Relaxed surfaces of ZnV3O8 (Ima2)

Miller indices refer to the conventional cell with roughly a = 8.4 Å, b = 14.3 Å, c = 9.9 Å. A slab's termination, or an adsorbate's site, needn't be the most stable one. Unless it was free, the lattice is the bulk crystal's, which may come from another functional.

A (010) slab with O2H added as an adsorbate (1 H, 66 O, 24 V and 8 Zn atoms, net moment 9 μB), relaxed in r2SCAN+U with the first 24 atoms held:
99
Lattice="8.3969 0 0 0 9.8773 0 0 0 31.225" pbc="T T F"
O 2.13 8.626 6.041
O 6.26 1.25 6.205
V 2.127 8.4 7.607
V 6.265 1.408 7.761
O 3.569 7.635 8.13
O 0.674 7.654 8.13
O 4.808 2.246 8.294
O 7.71 2.275 8.282
O 2.141 0.239 8.49
O 6.281 9.632 8.518
O 0.152 4.809 8.78
O 4.031 4.803 8.794
V 0.262 3.308 9.406
V 3.904 3.309 9.428
Zn 8.2 6.662 9.424
Zn 4.404 6.648 9.453
V 2.099 0.546 10.135
V 6.287 9.291 10.218
O 6.292 5.898 10.286
O 0.728 1.514 10.44
O 3.438 1.534 10.51
O 2.089 3.963 10.472
O 4.875 8.388 10.63
O 7.698 8.383 10.611
O 4.927 3.613 11.006
O 7.676 3.622 11.002
O 6.289 0.842 11.07
O 2.086 8.903 11.064
O 0.744 6.306 11.204
O 3.425 6.3 11.214
V 6.299 4.59 11.337
V 2.083 5.324 11.53
Zn 4.689 1.738 12.221
Zn 7.961 1.713 12.18
V 0.542 8.306 12.193
V 3.629 8.337 12.204
O 0.167 9.762 12.783
O 3.985 9.805 12.784
O 6.293 5.033 13.044
O 6.367 2.27 13.202
O 0.994 2.532 13.219
O 4.921 7.361 13.222
O 7.63 7.353 13.227
O 2.065 4.95 13.278
O 2.092 7.6 13.311
O 3.66 2.771 13.549
V 6.272 6.633 13.811
V 2.186 2.888 14.295
V 2.074 6.267 14.6
V 6.333 2.428 14.942
O 2.185 1.642 15.515
O 7.825 2.023 15.499
O 3.464 6.496 15.466
O 0.705 6.606 15.466
O 5.24 1.394 15.578
O 6.26 6.917 15.574
O 6.023 4.064 15.699
O 2.014 4.292 15.661
O 8.212 9.024 16.031
O 4.188 8.907 16.055
Zn 0.551 0.948 16.609
Zn 3.686 0.919 16.609
V 7.832 7.57 16.63
V 4.671 7.5 16.67
V 2.084 3.859 17.384
V 6.219 4.555 17.354
O 7.608 5.522 17.524
O 2.069 0.105 17.65
O 3.501 2.917 17.721
O 4.923 5.608 17.677
O 6.252 8.166 17.736
O 0.766 2.839 17.821
O 0.645 7.658 18.201
O 7.603 0.783 18.336
O 3.448 7.647 18.266
O 4.892 0.764 18.358
O 6.254 3.222 18.475
O 2.057 5.156 18.451
V 2.046 8.597 18.606
V 6.256 9.676 18.683
Zn 0.172 5.884 19.285
V 4.404 2.568 19.373
V 8.109 2.551 19.392
Zn 3.938 5.92 19.404
O 4.192 4.048 20.04
O 8.307 4.049 20.007
O 2.018 9.052 20.255
O 6.254 9.326 20.325
O 3.569 1.454 20.5
O 0.483 1.448 20.575
O 7.638 6.818 20.596
O 4.762 6.858 20.779
V 2.042 0.808 21.149
V 6.249 7.614 21.196
O 2.011 2.951 22.027
O 2.082 0.359 22.653
O 3.036 3.152 22.831
O 6.346 7.821 22.767
H 2.941 4.083 23.121

A (010) slab (64 O, 24 V and 8 Zn atoms, net moment 8 μB), relaxed in r2SCAN+U with the first 24 atoms held:
96
Lattice="8.3969 0 0 0 9.8773 0 0 0 31.225" pbc="T T F"
O 2.13 8.626 6.041
O 6.26 1.25 6.205
V 2.127 8.4 7.607
V 6.265 1.408 7.761
O 3.569 7.635 8.13
O 0.674 7.654 8.13
O 4.808 2.246 8.294
O 7.71 2.275 8.282
O 2.141 0.239 8.49
O 6.281 9.632 8.518
O 0.152 4.809 8.78
O 4.031 4.803 8.794
V 0.262 3.308 9.406
V 3.904 3.309 9.428
Zn 8.2 6.662 9.424
Zn 4.404 6.648 9.453
V 2.099 0.546 10.135
V 6.287 9.291 10.218
O 6.292 5.898 10.286
O 0.728 1.514 10.44
O 3.438 1.534 10.51
O 2.089 3.963 10.472
O 4.875 8.388 10.63
O 7.698 8.383 10.611
O 4.929 3.61 11.007
O 7.678 3.62 11.006
O 6.288 0.841 11.072
O 2.086 8.902 11.062
O 0.743 6.304 11.202
O 3.426 6.3 11.212
V 6.3 4.589 11.336
V 2.084 5.325 11.529
Zn 4.693 1.738 12.227
Zn 7.966 1.712 12.189
V 0.543 8.303 12.191
V 3.627 8.336 12.202
O 0.165 9.756 12.785
O 3.984 9.804 12.785
O 6.29 5.03 13.043
O 6.371 2.261 13.213
O 1.029 2.507 13.212
O 7.627 7.348 13.219
O 4.921 7.36 13.218
O 2.067 4.944 13.274
O 2.091 7.592 13.302
O 3.682 2.774 13.572
V 6.271 6.632 13.808
V 2.201 2.893 14.301
V 2.075 6.264 14.604
V 6.354 2.443 14.953
O 2.203 1.662 15.543
O 7.858 2.052 15.487
O 3.465 6.526 15.461
O 0.703 6.62 15.458
O 5.28 1.412 15.632
O 6.262 6.944 15.569
O 6.048 4.086 15.696
O 2.026 4.318 15.652
O 8.229 9.049 16.025
O 4.183 8.943 16.07
Zn 0.566 0.97 16.617
Zn 3.704 0.958 16.649
V 7.832 7.596 16.618
V 4.68 7.529 16.659
V 2.091 3.894 17.382
V 6.229 4.583 17.354
O 7.611 5.557 17.531
O 2.075 0.13 17.709
O 3.508 2.951 17.729
O 4.93 5.636 17.666
O 6.257 8.209 17.731
O 0.768 2.882 17.813
O 3.458 7.649 18.247
O 0.658 7.671 18.17
O 7.605 0.83 18.306
O 4.883 0.803 18.423
O 2.054 5.186 18.442
O 6.262 3.254 18.476
V 2.057 8.579 18.599
V 6.27 9.719 18.685
Zn 0.195 5.907 19.294
V 4.385 2.618 19.396
V 8.11 2.594 19.38
Zn 4.006 5.974 19.43
O 4.226 4.112 20.032
O 8.308 4.082 20.009
O 2.032 8.918 20.291
O 6.338 9.391 20.325
O 0.536 1.498 20.547
O 3.424 1.578 20.509
O 7.721 6.88 20.606
O 4.836 6.96 20.753
V 2.01 0.693 21.067
V 6.329 7.678 21.204
O 2.032 0.531 22.623
O 6.414 7.899 22.768
